Relaxed structures from a DFT study of the aqueous cleavage of the Si-Si bond of Si(SiH3)F2-SiH3 (a cluster model of silicon) by HF with H3O⁺; 3 further explicit waters, its parts already together

They can include metastable forms and fragments. Learned potentials proposed many of the starting structures.

The reactants' complex (3 F, 16 H, 4 O and 3 Si atoms, charge +1, singlet), relaxed in B3LYP-D4 in a continuum of water:
26
pbc="F F F"
F 3.724 -0.202 2.027
Si 2.466 0.268 1.083
F 1.956 1.594 1.887
Si 0.848 -1.435 1.268
Si 3.391 0.88 -0.993
F 0.464 1.076 -0.506
O -2.43 -1.572 -1.139
O -0.595 -0.48 -2.352
O -1.353 1.999 0.661
O -3.026 -0.088 0.927
H 0.62 -2.053 -0.061
H 1.33 -2.482 2.207
H -0.423 -0.874 1.784
H 3.128 2.314 -1.267
H 2.8 0.044 -2.066
H 4.861 0.657 -0.972
H -0.392 1.532 0.068
H -2.669 -1.017 -0.323
H -2.114 -2.437 -0.821
H -1.617 -1.083 -1.685
H -0.931 0.065 -3.083
H -0.152 0.144 -1.722
H -2.007 1.261 0.815
H -1.072 2.309 1.539
H -2.835 -0.558 1.758
H -3.971 0.137 0.967

The products' complex (3 F, 16 H, 4 O and 3 Si atoms, charge +1, singlet), relaxed in B3LYP-D4 in a continuum of water:
26
pbc="F F F"
F 3.23 -0.632 -0.989
Si 1.652 -0.403 -1.214
F 1.267 -1.56 -2.256
Si 1.186 1.773 -1.908
Si 2.124 1.552 2.296
F 1.013 -0.837 0.192
O -1.627 -2.689 -0.58
O -1.864 -1.413 1.844
O -1.237 -0.147 -1.492
O -1.904 0.824 0.745
H 2.472 2.501 -2.026
H 0.508 1.706 -3.221
H 0.326 2.407 -0.886
H 2.72 2.62 3.136
H 2.7 1.635 0.931
H 2.425 0.224 2.88
H 0.656 1.748 2.217
H -2.384 -3.219 -0.876
H -0.854 -3.266 -0.691
H -1.809 -1.994 1.045
H -1.909 -0.085 1.294
H -2.689 -1.654 2.295
H -1.733 0.092 -2.29
H -1.434 -1.101 -1.313
H -1.65 0.535 -0.22
H -1.183 1.383 1.088

An intermediate (3 F, 16 H, 4 O and 3 Si atoms, charge +1, singlet), relaxed in B3LYP-D4 in a continuum of water:
26
pbc="F F F"
F 1.99 1.081 0.093
Si 0.357 1.2 -0.605
F -1.371 1.287 -1.194
Si 0.682 3.368 -1.447
Si 0.599 -0.799 -1.824
F -0.252 1.106 0.943
O -1.718 -1.098 1.63
O -3.084 -0.394 -0.386
O 2.521 -0.83 1.737
O 0.699 -2.481 1.639
H 0.411 3.378 -2.911
H 2.058 3.886 -1.227
H -0.279 4.305 -0.803
H 0.567 -0.476 -3.278
H -0.531 -1.727 -1.548
H 1.871 -1.514 -1.54
H -1.255 -0.243 1.742
H -2.596 -0.773 0.453
H -0.198 -2.072 1.586
H -2.222 -1.244 2.449
H -3.184 -1.115 -1.037
H -2.454 0.3 -0.781
H 2.342 -0.057 1.12
H 2.569 -0.477 2.644
H 0.781 -3.064 0.867
H 1.698 -1.547 1.68
